Relaxed structures from a DFT study of one K atom on free-standing graphene with a four-atom hole (one C and its three neighbours)

They can include metastable forms and reference structures, such as a clean host or a free molecule. Learned potentials proposed many of the starting structures, and made any amorphous part.

A slab (C68K), relaxed in r2SCAN+rVV10:
69
Lattice="14.7285 0 0 -7.3642 12.7552 0 0 0 14" pbc="T T F"
C 2.084 1.204 5.997
C 12.632 1.209 6
C 4.801 1.388 6.009
C 7.362 1.412 6.012
C 9.923 1.389 6.012
C 3.493 2.016 6.008
C 11.23 2.019 6.012
C -0.871 2.084 6.004
C 0.867 2.081 6.003
C 6.085 2.107 6.011
C 8.636 2.109 6.013
C -1.162 3.5 6.016
C 1.161 3.503 6.014
C 3.602 3.463 6.012
C 6.114 3.531 6.013
C 8.61 3.532 6.014
C 11.122 3.466 6.015
C -2.407 4.206 6.018
C 2.403 4.204 6.015
C 4.869 4.22 6.013
C 9.855 4.221 6.016
C 0.001 4.285 6.017
C 7.362 4.252 6.015
C -2.445 5.649 6.021
C 2.444 5.649 6.019
C 0 5.679 6.021
C 4.905 5.671 6.016
C 7.363 5.694 6.016
C 9.822 5.672 6.018
C -3.681 6.38 6.02
C -1.231 6.378 6.023
C 1.231 6.378 6.022
C 3.678 6.379 6.019
C 6.144 6.428 6.016
C 8.581 6.431 6.017
C -3.694 7.815 6.02
C -1.228 7.792 6.024
C 1.23 7.793 6.024
C 3.693 7.813 6.02
C 6.165 7.903 6.015
C 8.562 7.902 6.016
C -2.455 8.5 6.021
C 0.001 8.502 6.024
C 2.455 8.499 6.022
C -4.926 8.573 6.018
C 4.924 8.571 6.018
C 7.364 8.721 6.013
C -2.442 9.913 6.019
C 0.001 9.921 6.021
C 2.445 9.915 6.02
C -4.91 10.001 6.016
C 4.91 9.998 6.016
C 7.363 10.348 6
C -3.651 10.61 6.015
C -1.225 10.63 6.018
C 1.225 10.632 6.019
C 3.653 10.611 6.016
C -5.986 10.983 6.004
C 5.994 10.963 6.005
C -3.753 12.005 6.013
C -1.252 12.046 6.015
C 1.249 12.047 6.016
C 3.751 12.011 6.014
C -5.141 12.447 6.002
C 5.123 12.466 6.004
C -2.524 12.733 6.012
C 2.517 12.736 6.014
C -0.002 12.752 6.014
K 0.002 0.002 8.003
